Cs2AuP (Cmcm)

Cs2AuP was derived from Cs2AuBi (Cmcm; itself a constructed crystal) by replacing Bi by P.

VASP relaxed the cell in HSE06, with PBE PAW potentials (P, Cs_sv, Au), a 450 eV cutoff, Gaussian smearing of 0.02 eV, 25% exact exchange screened at 0.2 1/Å, and energies, forces and stresses corrected to twice the k-points along each axis by r2SCAN's change. That geometry also served for MS2 (GPAW). A copy was also relaxed with r2SCAN (VASP) and the machine-learned potential SevenNet-0.

Computing times, on virtual CPUs of a shared AMD EPYC server
Method | k-points | One run
HSE06 (VASP) | 2×2×2 | not given
r2SCAN (VASP) | 4×4×4 | not given
MS2 (GPAW) | 4×4×4 | 6.8 min on 4 CPUs
DD-RSH-CAM (VASP) | 2×2×2 | not given
SevenNet-0 | n/a | under 1 s on 1 CPU
One run is the wall time to compute the 8-atom cell from scratch, at fixed geometry with those k-points, plus any analysis of its bands, orbitals and charges, which differs between methods. One run of DD-RSH-CAM (VASP) leaves out the run for its permittivity. Semilocal runs correct the energies, forces and stresses of HSE06 (VASP) for a coarse k-mesh, and a single run's time leaves them out.

The formation energy's elemental references include orthorhombic P. The HSE06 k-mesh is coarse, which can put its gap about 0.1 eV off. A review of the runs doubts the band gap from MS2 (GPAW), as the result may owe much to the strain of another method's geometry.

data_Cs2AuP
_symmetry_space_group_name_H-M 'Cmcm'
_symmetry_Int_Tables_number 63
_cell_length_a 10.968
_cell_length_b 7.697
_cell_length_c 6.762
_cell_angle_alpha 90
_cell_angle_beta 90
_cell_angle_gamma 90
loop_
_atom_site_label
_atom_site_fract_x
_atom_site_fract_y
_atom_site_fract_z
Cs1 0.171 0.3516 0.25
Au1 0 0 0
P1 0 0.2215 0.75

At 0 K, PBEsol in the program GPAW finds no imaginary vibration at the zone centre.

Band gap (eV): HSE06 gives 1.40, r2SCAN gives 0.95, MS2 gives 0.97
Formation energy (eV/atom): HSE06 gives −0.476, r2SCAN gives −0.583, SevenNet-0 gives −0.502
Volume per atom (Å³): HSE06 gives 35.68, r2SCAN gives 35.25, SevenNet-0 gives 36.46
Bulk modulus (GPa): HSE06 gives 17, r2SCAN gives 19, SevenNet-0 gives 14
Harmonic-mean electron mass (m_e): r2SCAN gives 0.408, MS2 gives 0.433
Harmonic-mean hole mass (m_e): r2SCAN gives 0.82, MS2 gives 0.88

In HSE06 the gap is indirect; the valence edge is mainly P p and Au d; the conduction edge is mainly Cs d and Au p.